Relaxed surfaces of CsK2BS3 (Pmmn)

Miller indices refer to the conventional cell with roughly a = 7.4 Å, b = 8.2 Å, c = 7.5 Å. A slab's termination, or an adsorbate's site, needn't be the most stable one. Unless it was free, the lattice is the bulk crystal's, which may come from another functional.

A (011) slab (4 B, 4 Cs, 8 K and 12 S atoms), relaxed in r2SCAN+rVV10 with the first 8 atoms held:
28
Lattice="7.3967 0 0 0 10.7535 0 0 0 26.1833" pbc="T T F"
K 1.849 5.798 11.167
S 5.548 9.557 11.99
Cs 1.849 9.681 12.122
K 5.548 1.797 12.626
K 1.849 3.263 13.557
Cs 5.548 6.132 14.061
S 1.849 6.257 14.193
K 5.548 10.015 15.016
K 1.849 8.965 8.208
S 1.849 1.063 8.929
Cs 5.548 0.7 9.08
K 5.548 5.072 9.496
S 3.966 7.721 9.944
S 7.13 7.721 9.944
B 1.849 2.409 10.142
B 5.548 8.324 10.641
S 0.256 3.095 10.784
S 3.442 3.095 10.784
S 3.955 1.965 15.4
S 7.141 1.965 15.4
B 1.849 7.489 15.543
B 5.548 2.651 16.041
S 0.267 8.092 16.239
S 3.431 8.092 16.239
K 1.849 10.741 16.688
Cs 1.849 4.36 17.103
S 5.548 3.997 17.254
K 5.548 6.848 17.975

A (011) slab with CO added as an adsorbate (4 B, 1 C, 4 Cs, 8 K, 1 O and 12 S atoms), relaxed in r2SCAN+rVV10 with the first 14 atoms held:
30
Lattice="7.3967 0 0 0 10.7535 0 0 0 26.1833" pbc="T T F"
K 1.849 8.965 6.958
S 1.849 1.063 7.679
Cs 5.548 0.7 7.83
K 5.548 5.072 8.246
S 3.966 7.721 8.694
S 7.13 7.721 8.694
B 1.849 2.409 8.892
B 5.548 8.324 9.391
S 0.256 3.095 9.534
S 3.442 3.095 9.534
K 1.849 5.798 9.917
S 5.548 9.557 10.74
Cs 1.849 9.681 10.872
K 5.548 1.797 11.376
K 1.842 3.215 12.255
Cs 5.535 6.171 12.736
S 1.801 6.329 12.873
K 5.563 10 13.825
S 3.929 1.92 14.127
S 7.121 1.956 14.131
B 1.802 7.5 14.267
B 5.514 2.649 14.743
S 3.408 8.101 14.923
S 0.251 8.049 15.053
K 1.806 0 15.473
Cs 1.795 4.381 15.793
S 5.499 4.042 15.895
K 5.457 6.846 16.775
C 3.123 8.501 17.85
O 2.326 9.296 18.011

A (011) slab (4 B, 4 Cs, 8 K and 12 S atoms), relaxed in r2SCAN+rVV10 with the first 14 atoms held:
28
Lattice="7.3967 0 0 0 10.7535 0 0 0 26.1833" pbc="T T F"
K 1.849 8.965 6.958
S 1.849 1.063 7.679
Cs 5.548 0.7 7.83
K 5.548 5.072 8.246
S 3.966 7.721 8.694
S 7.13 7.721 8.694
B 1.849 2.409 8.892
B 5.548 8.324 9.391
S 0.256 3.095 9.534
S 3.442 3.095 9.534
K 1.849 5.798 9.917
S 5.548 9.557 10.74
Cs 1.849 9.681 10.872
K 5.548 1.797 11.376
K 1.85 3.21 12.255
Cs 5.552 6.188 12.723
S 1.856 6.321 12.874
K 5.544 9.982 13.835
S 3.953 1.931 14.129
S 7.144 1.928 14.127
B 1.853 7.487 14.28
B 5.55 2.623 14.76
S 0.271 8.064 14.995
S 3.431 8.054 15.014
K 1.851 10.722 15.44
Cs 1.858 4.367 15.778
S 5.551 3.98 15.959
K 5.558 6.807 16.725

A (110) slab (4 B, 4 Cs, 8 K and 12 S atoms), relaxed in r2SCAN+rVV10:
28
Lattice="7.3764 0 0 0 10.7674 0 0 0 27.1304" pbc="T T F"
Cs 0.56 10.484 8.967
K 2.649 6.383 9.55
S 4.82 8.862 9.576
K 4.435 1.158 9.697
S 2.218 3.313 9.656
B 5.736 7.826 10.795
B 1.391 2.322 10.939
S 0.181 7.899 10.984
S 6.949 2.246 11.083
S 4.785 6.683 11.885
K 4.413 3.681 12.008
S 2.404 1.26 12.063
K 2.798 9.005 12.155
Cs 0.429 5.141 13.277
Cs 6.947 10.707 13.853
K 4.579 6.843 14.975
K 2.963 1.401 15.122
S 4.972 3.822 15.067
S 2.592 9.166 15.246
S 0.427 2.835 16.047
S 7.196 7.95 16.146
B 5.985 2.76 16.191
B 1.641 8.023 16.336
K 2.941 3.923 17.434
S 5.159 1.768 17.474
S 2.556 6.987 17.554
K 4.727 9.465 17.58
Cs 6.817 5.364 18.163

A (120) slab (8 B, 8 Cs, 16 K and 24 S atoms), relaxed in r2SCAN+rVV10 with the first 28 atoms held:
56
Lattice="7.3764 0 0 0 16.7353 0 0 0 31.9427" pbc="T T F"
S 2.417 9.047 12.637
K 2.847 3.364 13.189
B 1.485 7.648 13.378
S 7.046 7.648 13.378
Cs 0.512 16.015 13.378
K 2.847 11.931 13.566
S 2.417 6.248 14.118
S 4.959 14.145 14.367
K 4.53 8.462 14.918
Cs 6.865 4.378 15.107
S 0.33 12.746 15.107
B 5.891 12.746 15.107
K 4.53 0.295 15.296
S 4.959 11.347 15.847
S 2.417 2.509 16.096
K 2.847 13.561 16.647
B 1.485 1.109 16.836
S 7.046 1.109 16.836
Cs 0.512 9.477 16.836
K 2.847 5.393 17.025
S 2.417 16.445 17.576
S 4.959 7.607 17.825
K 4.53 1.924 18.376
S 0.33 6.208 18.565
B 5.891 6.208 18.565
Cs 6.865 14.575 18.565
K 4.53 10.491 18.754
S 4.959 4.808 19.305
K 4.057 13.317 8.43
Cs 6.472 0.643 9.031
S 2.087 15.642 9.141
S 6.704 14.12 9.826
B 1.162 14.215 9.887
K 2.665 1.817 10.113
S 4.926 3.799 10.713
S 2.094 12.865 10.69
K 4.245 14.948 11.523
B 5.784 2.501 11.648
K 4.518 6.734 11.745
S 0.221 2.457 11.83
Cs 6.876 10.952 12.084
S 4.812 1.063 12.308
S 2.565 12.793 19.634
Cs 0.5 2.903 19.859
S 7.155 11.398 20.113
K 2.859 7.122 20.198
B 1.593 11.354 20.294
K 3.132 15.642 20.42
S 2.451 10.057 21.229
S 5.282 0.99 21.252
K 4.711 12.038 21.829
B 6.214 16.376 22.056
S 0.673 16.47 22.117
S 5.289 14.949 22.801
Cs 0.905 13.212 22.912
K 3.319 0.539 23.513

A (111) slab (6 B, 6 Cs, 12 K and 18 S atoms), relaxed in r2SCAN+rVV10 with the first 16 atoms held:
42
Lattice="10.4462 0 0 5.2374 9.4078 0 0 0 29.8017" pbc="T T F"
S 14.141 7.186 12.534
S 1.543 2.222 12.923
S 6.756 6.726 13.223
K 8.557 9.191 13.438
B 4.977 6.472 13.604
K 7.127 3.826 14.429
Cs 11.394 5.807 14.599
S 5.932 1.023 14.72
S 4.514 5.485 15.082
Cs 9.498 0.701 15.202
K 3.32 2.682 15.373
B 5.469 0.036 16.198
K 7.127 6.724 16.364
S 8.928 9.19 16.579
S 8.903 4.286 16.878
S 11.989 8.73 17.268
S 12.753 9.195 8.789
K 8.286 2.624 9.032
S 5.223 1.919 9.226
B 5.881 0.24 9.445
Cs 2.036 0.62 9.625
K 12.549 6.492 9.86
S 11.195 3.768 10.238
S 10.156 8.43 10.523
K 8.822 5.781 11.079
Cs 4.22 3.852 11.661
B 10.731 2.971 11.817
K 7.369 0.288 12.006
S 8.958 2.913 12.272
S 11.936 3.605 17.53
K 13.534 6.224 17.797
B 10.164 3.544 17.987
Cs 6.237 2.647 18.137
K 1.638 0.745 18.732
S 5.527 7.514 19.28
S 9.702 2.753 19.569
K 8.344 0.03 19.941
Cs 8.405 5.901 20.164
B 4.568 6.291 20.353
S 5.217 4.604 20.537
K 12.606 3.908 20.769
S 13.39 6.743 21.033

A (011) slab (6 B, 6 Cs, 12 K and 18 S atoms), relaxed in r2SCAN+rVV10 with the first 18 atoms held:
42
Lattice="7.3967 0 0 0 10.7535 0 0 0 31.5507" pbc="T T F"
Cs 1.849 9.681 12.122
K 5.548 1.797 12.626
K 1.849 3.263 13.557
Cs 5.548 6.132 14.061
S 1.849 6.257 14.193
K 5.548 10.015 15.016
S 3.965 1.978 15.358
S 7.13 1.978 15.358
B 1.849 7.502 15.514
B 5.548 2.618 16.036
S 0.266 8.141 16.192
S 3.432 8.141 16.192
K 1.849 0.105 16.534
S 5.548 3.863 17.358
Cs 1.849 3.988 17.49
K 5.548 6.857 17.993
K 1.849 8.323 18.925
Cs 5.548 0.439 19.428
K 1.849 8.975 8.171
S 1.849 1.056 8.942
Cs 5.548 0.664 9.12
K 5.548 5.075 9.483
S 3.967 7.739 9.904
S 7.128 7.739 9.904
B 1.849 2.412 10.144
B 5.548 8.305 10.633
S 0.256 3.103 10.78
S 3.442 3.103 10.78
K 1.849 5.821 11.108
S 5.548 9.462 12.046
S 1.849 0.658 19.505
K 5.548 4.299 20.443
S 3.954 7.017 20.77
S 7.141 7.017 20.77
B 1.849 1.814 20.918
B 5.548 7.708 21.407
S 0.268 2.381 21.647
S 3.43 2.381 21.647
K 1.849 5.045 22.068
Cs 1.849 9.456 22.431
S 5.548 9.064 22.609
K 5.548 1.144 23.38

A (321) slab (12 B, 12 Cs, 24 K and 36 S atoms), relaxed in r2SCAN+rVV10 with the first 32 atoms held:
84
Lattice="13.0518 0 0 -3.6468 16.2964 0 0 0 29.7053" pbc="T T F"
S -1.885 9.373 12.434
S 0.48 13.67 12.716
S 0.565 7.434 12.975
S 6.443 8.326 13.287
S 2.93 11.73 13.257
Cs 4.277 4.238 13.487
K 3.307 8.7 13.467
K 4.874 0.29 13.686
B 1.903 13.145 13.751
B 8.024 13.703 13.947
K 8.7 10.262 14.012
K 10.267 1.851 14.232
Cs 9.297 6.313 14.212
S 7.131 2.225 14.412
S 6.998 15.118 14.441
S -0.043 3.118 14.724
S 9.448 13.178 14.982
S 2.407 1.179 15.265
S 2.274 14.071 15.294
Cs 0.108 9.983 15.494
K -0.862 14.445 15.474
K 0.705 6.034 15.693
B 1.381 2.593 15.759
B 7.502 3.152 15.954
K 4.531 16.007 16.019
K 6.098 7.596 16.239
Cs 5.128 12.058 16.219
S 6.475 4.566 16.448
S 2.962 7.97 16.419
S 8.84 8.863 16.731
S 8.925 2.627 16.989
S 11.29 6.924 17.272
S 3.971 1.592 8.071
K 7.121 1.033 8.407
Cs 5.584 4.872 8.467
S 8.913 3.438 8.714
B 3.926 2.21 9.771
K 2.165 6.509 9.947
K 0.054 15.426 9.889
B 9.786 2.499 10.015
K 9.714 6.112 10.013
S -0.671 7.616 10.073
S 9.683 0.683 10.151
S 2.81 3.548 10.334
S 4.656 8.078 10.624
Cs 0.991 10.596 10.72
S 5.11 1.472 10.999
S 10.594 3.4 11.434
S 6.874 5.921 11.387
K 7.536 3.092 11.606
K 5.653 10.788 11.573
B 5.977 7.443 11.741
K 0.218 4.534 11.828
B -0.714 8.097 11.823
Cs 12.689 0.548 11.957
Cs 4.614 14.718 12.102
K -2.333 12.384 12.268
S 7.697 12.882 12.336
S 1.708 3.414 17.37
K 11.738 3.913 17.437
Cs 4.791 1.578 17.603
Cs -3.284 15.748 17.748
B 10.119 8.199 17.883
K 9.187 11.762 17.878
B 3.428 8.853 17.964
K 3.752 5.509 18.132
K 1.869 13.205 18.1
S 2.531 10.375 18.318
S -1.189 12.896 18.271
S 4.295 14.825 18.706
Cs 8.414 5.7 18.985
S 4.749 8.219 19.081
S 6.595 12.748 19.371
S 10.076 8.681 19.633
S -0.278 15.614 19.555
K -0.309 10.184 19.692
B -0.381 13.797 19.691
K 9.351 0.87 19.816
K 7.24 9.787 19.758
B 5.479 14.087 19.934
S 0.492 12.858 20.991
Cs 3.821 11.425 21.238
K 2.284 15.264 21.298
S 5.434 14.704 21.635

A (321) slab (18 B, 18 Cs, 36 K and 54 S atoms), relaxed in r2SCAN+rVV10 with the first 36 atoms held:
126
Lattice="13.0518 0 0 -3.6468 16.2964 0 0 0 35.7269" pbc="T T F"
Cs 0.108 9.983 15.494
K -0.862 14.445 15.474
K 0.705 6.034 15.693
B 1.381 2.593 15.759
B 7.502 3.152 15.954
K 4.531 16.007 16.019
K 6.098 7.596 16.239
Cs 5.128 12.058 16.219
S 6.475 4.566 16.448
S 2.962 7.97 16.419
S 8.84 8.863 16.731
S 8.925 2.627 16.989
S 1.752 3.52 17.301
S 11.29 6.924 17.272
K 11.668 3.894 17.481
Cs 8.991 15.728 17.501
K 9.588 11.779 17.7
B 10.264 8.338 17.766
K 4.009 5.455 18.027
B 3.333 8.897 17.961
Cs 4.606 1.507 18.226
K 1.929 13.341 18.246
S -1.207 13.715 18.426
S 2.307 10.311 18.455
S 4.671 14.608 18.738
S 4.757 8.372 18.996
S 10.635 9.264 19.308
S 7.121 12.668 19.279
Cs 8.469 5.176 19.508
K 7.499 9.638 19.488
K 9.066 1.228 19.707
B 6.095 14.083 19.773
K -0.16 11.2 20.034
B -0.836 14.641 19.968
Cs 0.437 7.251 20.233
K 1.407 2.789 20.253
S 4.975 1.872 8.084
K 8.222 1.449 8.421
Cs 5.786 5.18 8.725
S 9.043 4.23 9.162
K 0.603 15.363 9.466
B 5.05 1.88 9.891
S -0.006 7.271 10.055
K 9.957 7.026 10.289
Cs 1.541 10.434 10.484
B 9.936 3.508 10.592
S 4.79 8.758 10.606
S 6.299 0.769 10.712
S 10.551 1.786 10.657
K 2.96 6.26 10.812
S 3.936 2.877 10.966
K 5.953 11.412 11.537
K -0.01 4.423 11.612
B -0.182 7.906 11.743
K 7.148 3.537 11.769
B 5.73 8.009 12.001
S 8.171 13.493 12.04
Cs 5.037 15.224 12.008
S 10.123 4.566 12.091
K -2.069 12.26 12.086
S 5.847 6.215 12.16
S -1.453 9.188 12.174
S 0.55 13.746 12.373
Cs 0.337 0.402 12.485
S 3.276 12.167 12.906
S 1.005 7.374 13.038
K 4.746 0.489 13.33
S 6.45 9.042 13.364
B 1.995 13.339 13.46
K 3.42 9.152 13.61
B 8.264 13.837 13.837
K 10.232 2.09 13.944
K 9.155 10.055 13.912
Cs 3.948 4.176 14.174
S 7.062 2.169 14.487
S 0.055 3.182 14.647
Cs 8.942 6.18 14.577
S 7.183 15.086 14.628
S 9.552 12.995 14.861
S 2.175 14.131 15.109
S 2.369 1.119 15.35
S -1.824 16.115 20.377
S 11.422 3.104 20.618
S 4.045 4.239 20.866
S 6.414 2.148 21.099
S 0.49 14.052 21.08
Cs 4.655 11.054 21.15
S 6.535 15.065 21.24
Cs 9.649 13.059 21.553
K 4.442 7.18 21.815
K 3.365 15.144 21.783
B 5.333 3.398 21.89
K 10.177 8.082 22.117
B 11.602 3.895 22.267
K 12.498 0.449 22.397
S 7.147 8.192 22.363
S -0.46 9.861 22.689
S 10.321 5.068 22.821
Cs 3.855 0.536 23.242
S -0.005 3.489 23.354
K 2.614 4.974 23.641
S 1.998 8.047 23.552
S 7.75 11.02 23.567
S 3.474 12.669 23.636
Cs 8.56 2.011 23.719
S 5.425 3.741 23.687
B 7.867 9.225 23.726
B 0.728 9.328 23.984
K 6.449 13.698 23.958
K 0.555 12.812 24.115
K 7.644 5.822 24.19
S 9.66 14.357 24.761
K -2.415 10.974 24.914
S 10.944 0.169 25.015
S 8.807 8.477 25.121
B 3.661 13.726 25.135
S 3.046 15.449 25.07
Cs -0.996 6.801 25.243
K 3.64 10.208 25.438
S 0.551 9.963 25.672
B 8.547 15.354 25.836
K -0.058 1.872 26.261
S 4.554 13.005 26.565
Cs 7.811 12.054 27.002
K 5.375 15.785 27.306
S 8.622 15.362 27.643

A (211) slab (8 B, 8 Cs, 16 K and 24 S atoms), relaxed in r2SCAN+rVV10 with the first 18 atoms held:
56
Lattice="10.7535 0 0 -0.6337 13.0364 0 0 0 29.0901" pbc="T T F"
K 5.165 12.612 12.592
B 2.618 5.684 12.874
B 1.809 11.772 13.17
K 10.015 4.844 13.453
S 0.563 10.684 13.92
Cs 6.132 4.057 13.995
S 3.082 0.192 14.089
K 8.323 10.161 14.281
S 8.141 7.013 14.528
S 1.978 6.024 14.562
K 1.797 2.876 14.809
S 7.038 12.844 15.001
Cs 3.988 8.979 15.095
S 9.557 2.352 15.17
K 0.105 8.192 15.637
B 8.311 1.264 15.92
B 7.502 7.352 16.216
K 4.955 0.424 16.498
S 7.919 3.296 8.342
K 8.619 6.496 8.286
S 6.296 8.213 8.917
Cs 4.793 5.071 9.281
S 9.187 9.406 9.439
K 10.568 3.396 9.795
B 7.434 9.317 9.857
B 7.491 3.421 10.093
K 4.039 9.553 10.18
S 6.283 2.325 10.924
S 8.242 4.813 11.078
K 3.396 1.559 11.263
Cs 9.414 12.35 11.3
S 6.788 10.25 11.36
S 2.237 11.563 11.404
Cs 0.612 8.225 11.622
S 1.974 4.255 11.885
K 6.735 7.272 11.89
S 3.794 6.839 12.125
S 6.326 6.197 16.965
K 3.385 5.764 17.2
S 8.145 8.781 17.205
Cs 9.508 4.811 17.468
S 7.883 1.473 17.687
S 3.331 2.786 17.73
Cs 0.706 0.686 17.79
K 6.724 11.478 17.827
S 1.878 8.224 18.012
S 3.837 10.711 18.166
K 6.081 3.483 18.91
B 2.629 9.616 18.997
B 2.686 3.72 19.233
K -0.448 9.641 19.295
S 0.933 3.631 19.651
Cs 5.327 7.965 19.809
S 3.824 4.823 20.173
S 2.201 9.74 20.748
K 1.5 6.54 20.805

A (211) slab (12 B, 12 Cs, 24 K and 36 S atoms), relaxed in r2SCAN+rVV10 with the first 18 atoms held:
84
Lattice="10.7535 0 0 -0.6337 13.0364 0 0 0 35.1809" pbc="T T F"
K 0.105 8.192 15.637
B 8.311 1.264 15.92
B 7.502 7.352 16.216
K 4.955 0.424 16.498
S 6.257 6.264 16.966
Cs 0.439 12.674 17.04
S 8.141 8.809 17.135
K 3.263 5.741 17.326
S 7.672 1.604 17.608
S 3.082 2.593 17.573
K 6.857 11.492 17.855
S 1.978 8.424 18.046
Cs 9.681 4.559 18.14
S 3.863 10.969 18.215
K 5.798 3.773 18.683
B 2.618 9.881 18.965
B 2.442 2.933 19.261
K 10.015 9.041 19.544
K 8.189 6.874 8.321
S 7.48 3.745 8.378
Cs 4.293 5.254 9.243
S 5.765 8.316 9.186
S 8.585 9.764 9.511
K 10.289 3.609 9.573
B 6.91 9.431 10.089
B 7.261 3.885 10.166
K 3.493 9.798 10.377
S 6.065 2.831 11.093
S 8.223 5.162 11.105
K 3.24 1.726 11.254
S 1.511 11.928 11.258
Cs 8.948 12.543 11.568
Cs -0.292 8.175 11.738
S 6.314 10.19 11.71
S 1.693 4.284 11.75
S 3.009 7.167 11.859
K 6.083 7.118 12.144
K 5.248 12.96 12.32
B 2.239 5.775 12.712
B 1.504 11.927 13.08
K 9.945 4.719 13.54
S 3.243 0.032 14.019
S 0.393 10.803 14.013
K 8.062 10.159 14.306
Cs 6.505 3.838 14.39
S 1.924 5.876 14.521
S 8.147 7.009 14.533
K 1.863 2.749 14.686
Cs 3.706 9.317 14.939
S 6.934 12.95 14.924
S 9.67 2.257 15.25
S 1.084 1.94 19.931
Cs 6.413 7.916 20.242
S 3.186 4.283 20.257
K 8.891 1.448 20.495
S 1.973 10.224 20.648
S 8.196 11.357 20.659
Cs 4.248 0.359 20.791
K 2.058 7.074 20.875
S 7.51 4.165 21.162
S 9.727 6.43 21.168
K 0.175 12.514 21.641
B 8.616 5.307 22.101
B 7.881 11.458 22.469
K 4.871 4.273 22.86
K 4.037 10.115 23.037
S 7.111 10.066 23.322
Cs -0.341 9.058 23.443
S 8.427 12.949 23.43
S 3.806 7.043 23.471
Cs 1.172 4.69 23.613
K 7.513 2.47 23.927
S 8.609 5.306 23.923
S 4.689 1.365 24.088
S 1.897 12.071 24.076
K 6.627 7.435 24.804
B 3.492 0.312 25.015
B 3.21 7.802 25.092
K 0.464 0.588 25.608
S 1.535 7.469 25.67
Cs 5.827 11.979 25.938
S 4.354 8.917 25.995
S 3.274 0.452 26.803
K 1.931 10.36 26.859

A (211) slab (8 B, 8 Cs, 16 K and 24 S atoms), relaxed in r2SCAN+rVV10 with the first 24 atoms held:
56
Lattice="10.7535 0 0 -0.6337 13.0364 0 0 0 28.2655" pbc="T T F"
S 0.563 10.684 11.985
Cs 6.132 4.057 12.06
S 3.082 0.192 12.154
K 8.323 10.161 12.346
S 1.978 6.024 12.627
S 8.141 7.013 12.593
K 1.797 2.876 12.874
S 7.038 12.844 13.066
S 9.557 2.352 13.235
Cs 3.988 8.979 13.16
K 0.105 8.192 13.702
B 8.311 1.264 13.985
B 7.502 7.352 14.281
K 4.955 0.424 14.563
S 6.257 6.264 15.031
Cs 0.439 12.674 15.105
S 8.141 8.809 15.2
K 3.263 5.741 15.391
S 3.082 2.593 15.638
S 7.672 1.604 15.673
K 6.857 11.492 15.92
S 1.978 8.424 16.111
Cs 9.681 4.559 16.205
S 3.863 10.969 16.28
K 4.379 9.6 8.378
S 8.245 4.731 8.771
B 7.393 3.3 8.869
S 6.564 1.858 9.01
K 3.289 1.647 9.206
Cs 0.351 8.548 9.418
S 2.2 11.598 9.419
S 7.085 10.251 9.568
K 6.673 7.317 9.889
S 2.121 4.282 10.002
S 3.596 7.12 10.128
Cs 9.775 0.013 10.19
K 5.152 12.288 10.711
B 2.593 5.795 10.893
B 1.75 11.822 11.186
K 10.093 4.799 11.392
K 5.72 3.818 16.874
B 2.676 9.831 17.079
B 2.467 2.822 17.372
K 10.027 9.365 17.555
S 1.464 1.496 18.137
Cs 6.039 8.603 18.075
S 2.939 4.335 18.263
K 9.141 1.3 18.377
S 8.095 11.402 18.698
Cs 4.709 0.069 18.847
S 2.226 10.055 18.846
K 1.771 6.97 19.059
S 9.249 6.759 19.255
B 8.42 5.316 19.397
S 7.568 3.885 19.494
K 0.047 12.053 19.887
